Relaxed surfaces of KAgBi2O4 (C2)

Miller indices refer to the conventional cell with roughly a = 7.7 Å, b = 7.4 Å, c = 6.5 Å, beta = 131.0°. A slab's termination, or an adsorbate's site, needn't be the most stable one. Unless it was free, the lattice is the bulk crystal's, which may come from another functional.

A (10-1) slab (5 Ag, 10 Bi, 5 K and 20 O atoms), relaxed in r2SCAN+rVV10 with the first 12 atoms held:
40
Lattice="5.8493 0 0 0 7.483 0 0 0 30.3346" pbc="T T F"
O 0.361 6.084 13.305
O 3.211 5.099 13.365
O 3.583 1.357 13.906
O 0.583 2.342 13.967
Bi 1.605 0.976 15.167
Bi 4.529 2.759 15.167
Ag 1.605 4.721 15.167
K 4.529 6.594 15.167
O 5.475 1.357 16.428
O 2.626 2.342 16.368
O 5.848 5.099 16.969
O 2.848 6.084 17.03
O 5.115 1.139 7.908
O 2.311 2.708 8.274
Bi 3.155 0.892 8.859
K 0.18 6.322 8.859
Bi 0.154 2.513 9.177
Ag 3.18 4.29 9.425
O 1.132 1.054 10.301
O 4.153 1.837 10.429
O 4.105 5.785 10.711
O 1.231 5.024 10.915
K 2.322 2.718 12.074
Bi 5.218 4.638 12.142
Bi 2.265 6.46 12.063
Ag 5.283 0.806 12.193
Ag 3.776 0.806 18.142
Bi 3.841 4.638 18.193
K 0.887 2.718 18.261
Bi 0.944 6.46 18.272
O 1.978 5.024 19.419
O 4.954 5.785 19.624
O 4.906 1.837 19.906
O 2.078 1.054 20.034
Ag 0.029 4.29 20.909
Bi 3.056 2.513 21.158
Bi 0.054 0.892 21.475
K 3.029 6.322 21.476
O 0.898 2.708 22.061
O 3.944 1.139 22.426

A (10-1) slab (7 Ag, 14 Bi, 7 K and 28 O atoms), relaxed in r2SCAN+rVV10 with the first 20 atoms held:
56
Lattice="5.8493 0 0 0 7.483 0 0 0 36.4609" pbc="T T F"
Bi 1.605 0.976 15.167
Bi 4.529 2.759 15.167
Ag 1.605 4.721 15.167
K 4.529 6.594 15.167
O 5.475 1.357 16.428
O 2.626 2.342 16.368
O 5.848 5.099 16.969
O 2.848 6.084 17.03
Ag 3.869 0.98 18.23
K 0.945 2.852 18.23
Bi 3.869 4.717 18.23
Bi 0.945 6.501 18.23
O 4.891 6.084 19.431
O 1.891 5.099 19.491
O 2.263 1.357 20.033
O 5.113 2.342 20.093
Bi 0.285 0.976 21.294
Bi 3.209 2.759 21.294
Ag 0.285 4.721 21.294
K 3.209 6.594 21.294
O 5.159 1.161 7.855
O 2.357 2.728 8.183
Bi 3.189 0.919 8.808
K 0.192 6.343 8.815
Bi 0.204 2.544 9.098
Ag 3.185 4.295 9.362
O 1.203 1.088 10.204
O 4.191 1.895 10.376
O 4.068 5.777 10.654
O 1.197 5.02 10.897
Bi 2.234 6.493 12.011
Ag 5.171 0.815 12.115
K 2.316 2.723 12.06
Bi 5.196 4.704 12.106
O 0.198 6.348 13.09
O 3.089 5.117 13.357
O 3.548 1.347 13.954
O 0.601 2.372 13.976
O 4.19 1.347 22.507
O 1.289 2.372 22.485
O 4.649 5.117 23.104
O 1.692 6.348 23.371
Ag 2.568 0.815 24.346
K 5.422 2.723 24.401
Bi 2.543 4.704 24.355
Bi 5.505 6.493 24.45
O 0.692 5.02 25.564
O 3.671 5.777 25.807
O 3.548 1.895 26.085
O 0.686 1.088 26.257
Ag 4.553 4.295 27.099
Bi 1.685 2.544 27.362
K 1.698 6.343 27.646
Bi 4.549 0.919 27.653
O 5.382 2.728 28.278
O 2.58 1.161 28.606
